Relaxed structures: Hf5CoZn4

Films of Hf5CoZn4 with (110) faces were cut to different thicknesses. Each has the bulk's composition, and bare surfaces. The in-plane lattice was held at the bulk's, and all atoms relaxed.

The (110) surface of Hf5CoZn4 (P4/mmm), 4.6 Å film, relaxed in r2SCAN:
20
Lattice="16.3684 0 0 0 4.5779 0 0 0 15.2752" pbc="T T F"
Hf 0 2.289 6.332
Zn 1.507 0 6.472
Zn 14.862 0 6.472
Hf 3.141 2.289 6.518
Hf 6.693 2.289 6.518
Hf 9.676 2.289 6.518
Hf 13.228 2.289 6.518
Zn 4.899 0 6.572
Zn 11.469 0 6.572
Co 8.184 0 6.83
Co 8.184 2.289 8.445
Zn 4.899 2.289 8.703
Zn 11.469 2.289 8.703
Hf 3.141 0 8.757
Hf 6.693 0 8.757
Hf 9.676 0 8.757
Hf 13.228 0 8.757
Zn 1.507 2.289 8.803
Zn 14.862 2.289 8.803
Hf 0 0 8.943

The (110) surface of Hf5CoZn4 (P4/mmm), 4.6 Å film, relaxed in PBEsol:
20
Lattice="16.2473 0 0 0 4.5495 0 0 0 15.2752" pbc="T T F"
Zn 1.484 0 6.398
Zn 14.763 0 6.398
Hf 0 2.275 6.393
Hf 6.637 2.275 6.542
Hf 9.61 2.275 6.542
Zn 4.852 0 6.567
Zn 11.395 0 6.567
Hf 3.084 2.275 6.573
Hf 13.164 2.275 6.573
Co 8.124 0 6.828
Co 8.124 2.275 8.447
Hf 3.084 0 8.702
Hf 6.637 0 8.733
Hf 9.61 0 8.733
Hf 13.164 0 8.702
Zn 4.852 2.275 8.708
Zn 11.395 2.275 8.708
Hf 0 0 8.883
Zn 1.484 2.275 8.877
Zn 14.763 2.275 8.877

The (110) surface of Hf5CoZn4 (P4/mmm), 6.8 Å film, relaxed in r2SCAN:
30
Lattice="16.3684 0 0 0 4.5779 0 0 0 17.5505" pbc="T T F"
Zn 1.644 0 6.367
Zn 4.941 0 6.413
Zn 11.427 0 6.413
Zn 14.724 0 6.367
Hf 0 2.289 6.464
Hf 3.302 2.289 6.547
Hf 6.718 2.289 6.5
Hf 9.651 2.289 6.5
Hf 13.067 2.289 6.547
Co 8.184 0 6.812
Hf 0 0 8.775
Hf 3.275 0 8.775
Hf 6.632 0 8.775
Hf 9.737 0 8.775
Hf 13.094 0 8.775
Zn 1.608 2.289 8.775
Zn 4.994 2.289 8.775
Co 8.184 2.289 8.775
Zn 11.374 2.289 8.775
Zn 14.76 2.289 8.775
Co 8.184 0 10.738
Hf 3.302 2.289 11.004
Hf 13.067 2.289 11.004
Zn 4.941 0 11.137
Zn 11.427 0 11.137
Hf 0 2.289 11.087
Hf 6.718 2.289 11.051
Hf 9.651 2.289 11.051
Zn 1.644 0 11.184
Zn 14.724 0 11.184

The (110) surface of Hf5CoZn4 (P4/mmm), 6.8 Å film, relaxed in PBEsol:
30
Lattice="16.2473 0 0 0 4.5495 0 0 0 17.5505" pbc="T T F"
Zn 1.645 0 6.379
Zn 4.922 0 6.412
Zn 11.326 0 6.412
Zn 14.603 0 6.379
Hf 0 2.275 6.546
Hf 6.674 2.275 6.531
Hf 9.574 2.275 6.531
Hf 3.299 2.275 6.597
Hf 12.948 2.275 6.597
Co 8.124 0 6.817
Hf 0 0 8.775
Hf 3.263 0 8.775
Hf 6.581 0 8.775
Hf 9.667 0 8.775
Hf 12.984 0 8.775
Zn 1.621 2.275 8.775
Zn 4.98 2.275 8.775
Co 8.124 2.275 8.775
Zn 11.268 2.275 8.775
Zn 14.626 2.275 8.775
Co 8.124 0 10.733
Hf 0 2.275 11.004
Hf 3.299 2.275 10.953
Hf 6.674 2.275 11.019
Hf 9.574 2.275 11.019
Hf 12.948 2.275 10.953
Zn 4.922 0 11.139
Zn 11.326 0 11.139
Zn 1.645 0 11.172
Zn 14.603 0 11.172

The (110) surface of Hf5CoZn4 (P4/mmm), 9.1 Å film, relaxed in r2SCAN:
40
Lattice="16.3684 0 0 0 4.5779 0 0 0 19.8257" pbc="T T F"
Zn 1.642 0 6.367
Zn 4.953 0 6.405
Zn 11.415 0 6.405
Zn 14.726 0 6.367
Hf 0 2.289 6.438
Hf 3.304 2.289 6.454
Hf 6.694 2.289 6.528
Hf 9.675 2.289 6.528
Hf 13.064 2.289 6.454
Co 8.184 0 6.811
Hf 0 0 8.736
Hf 3.3 0 8.746
Hf 13.068 0 8.746
Co 8.184 2.289 8.744
Hf 6.646 0 8.766
Hf 9.722 0 8.766
Zn 1.646 2.289 8.766
Zn 4.941 2.289 8.764
Zn 11.427 2.289 8.764
Zn 14.723 2.289 8.766
Zn 1.646 0 11.059
Zn 4.941 0 11.061
Co 8.184 0 11.081
Zn 11.427 0 11.061
Zn 14.723 0 11.059
Hf 0 2.289 11.09
Hf 3.3 2.289 11.079
Hf 6.646 2.289 11.059
Hf 9.722 2.289 11.059
Hf 13.068 2.289 11.079
Co 8.184 2.289 13.015
Hf 6.694 0 13.298
Hf 9.675 0 13.298
Hf 0 0 13.388
Hf 3.304 0 13.372
Hf 13.064 0 13.372
Zn 4.953 2.289 13.42
Zn 11.415 2.289 13.42
Zn 1.642 2.289 13.459
Zn 14.726 2.289 13.459

The (110) surface of Hf5CoZn4 (P4/mmm), 9.1 Å film, relaxed in PBEsol:
40
Lattice="16.2473 0 0 0 4.5495 0 0 0 19.8257" pbc="T T F"
Zn 1.635 0 6.358
Zn 4.908 0 6.421
Zn 11.339 0 6.421
Zn 14.613 0 6.358
Hf 0 2.275 6.469
Hf 3.269 2.275 6.52
Hf 12.978 2.275 6.52
Hf 6.65 2.275 6.564
Hf 9.597 2.275 6.564
Co 8.124 0 6.801
Hf 0 0 8.721
Co 8.124 2.275 8.736
Hf 3.271 0 8.758
Hf 6.603 0 8.773
Hf 9.644 0 8.773
Hf 12.977 0 8.758
Zn 1.615 2.275 8.794
Zn 4.914 2.275 8.786
Zn 11.333 2.275 8.786
Zn 14.633 2.275 8.794
Zn 1.615 0 11.032
Zn 4.914 0 11.04
Zn 11.333 0 11.04
Zn 14.633 0 11.032
Co 8.124 0 11.09
Hf 0 2.275 11.105
Hf 3.271 2.275 11.067
Hf 6.603 2.275 11.053
Hf 9.644 2.275 11.053
Hf 12.977 2.275 11.067
Co 8.124 2.275 13.025
Hf 3.269 0 13.306
Hf 6.65 0 13.261
Hf 9.597 0 13.261
Hf 12.978 0 13.306
Hf 0 0 13.357
Zn 4.908 2.275 13.405
Zn 11.339 2.275 13.405
Zn 1.635 2.275 13.468
Zn 14.613 2.275 13.468
